Relaxed point defects in NiTeO3 (P6322)

Each is one defect in a periodic cell, named by the atoms that it adds and removes. Nearby atoms may have rearranged, and its site needn't be the most stable one. Unless it was free, the lattice is the bulk crystal's, which may come from another functional.

One O vacancy (Ni16O47Te16), relaxed in r2SCAN+U:
79
Lattice="5.0643 -8.7682 0 0 -17.5364 0 0 0 -13.6942" pbc="T T T"
Te 5.062 -23.381 -12.114
Te 2.513 -18.972 -12.097
Te 5.054 -14.614 -12.108
Te 2.535 -10.225 -12.109
O 3.372 -23.36 -11.292
O 3.372 -20.458 -11.305
O 3.366 -17.529 -11.263
O 0.835 -16.064 -11.279
O 3.368 -14.61 -11.291
O 0.824 -13.14 -11.29
O 3.367 -11.686 -11.28
O 0.835 -10.218 -11.302
O 3.373 -8.762 -11.292
O 0.837 -7.298 -11.28
O 0.834 -4.372 -11.298
O 0.837 -1.453 -11.263
Ni 2.53 -21.905 -10.169
Ni 5.047 -20.451 -10.171
Ni 5.062 -17.534 -10.112
Ni 2.517 -16.052 -10.088
Ni 2.52 -13.158 -10.11
Ni 5.058 -11.691 -10.11
Ni 5.046 -8.746 -10.088
Ni 2.538 -7.301 -10.113
O 1.632 -11.7 -8.963
O 1.717 -5.806 -8.96
O 1.723 -20.485 -8.943
O 4.22 -19.044 -8.945
O 1.69 -17.546 -8.948
O 4.234 -16.064 -8.943
O 1.697 -14.586 -8.943
O 4.223 -13.147 -8.946
O 4.196 -10.241 -8.942
O 1.676 -8.771 -8.948
O 4.183 -7.305 -8.948
Te 4.951 -23.197 -8.3
Te 2.529 -18.995 -8.123
Te 2.501 -10.244 -8.134
Te 0.021 -5.831 -8.132
Te 5.042 -20.447 -5.277
Te 2.477 -16.016 -5.295
Te 5.039 -11.65 -5.282
Te 2.538 -7.26 -5.287
O 4.197 -18.967 -4.488
O 1.658 -17.493 -4.471
O 4.179 -16.031 -4.491
O 4.193 -13.113 -4.468
O 1.668 -11.656 -4.465
O 4.198 -10.188 -4.463
O 1.674 -8.725 -4.484
O 1.671 -5.805 -4.473
O 1.667 -2.887 -4.471
O 4.197 -21.886 -4.429
O 1.659 -14.571 -4.426
O 4.197 -7.267 -4.421
Ni 5.045 -26.267 -3.284
Ni 5.041 -23.344 -3.264
Ni 2.512 -18.957 -3.309
Ni 5.039 -17.494 -3.329
Ni 5.038 -14.581 -3.313
Ni 2.511 -13.112 -3.283
Ni 2.508 -10.185 -3.302
Ni 2.505 -4.348 -3.287
O 3.347 -20.414 -2.119
O 0.829 -18.962 -2.124
O 3.361 -17.502 -2.14
O 0.822 -16.042 -2.096
O 3.363 -14.573 -2.117
O 0.825 -13.109 -2.099
O 3.352 -11.646 -2.121
O 0.818 -10.182 -2.141
O 3.352 -8.738 -2.112
O 0.815 -7.272 -2.141
O 3.348 -5.803 -2.097
O 0.815 -4.352 -2.129
Te 5.039 -20.404 -1.308
Te 2.525 -16.043 -1.309
Te 5.043 -11.655 -1.311
Te 2.495 -7.276 -1.307
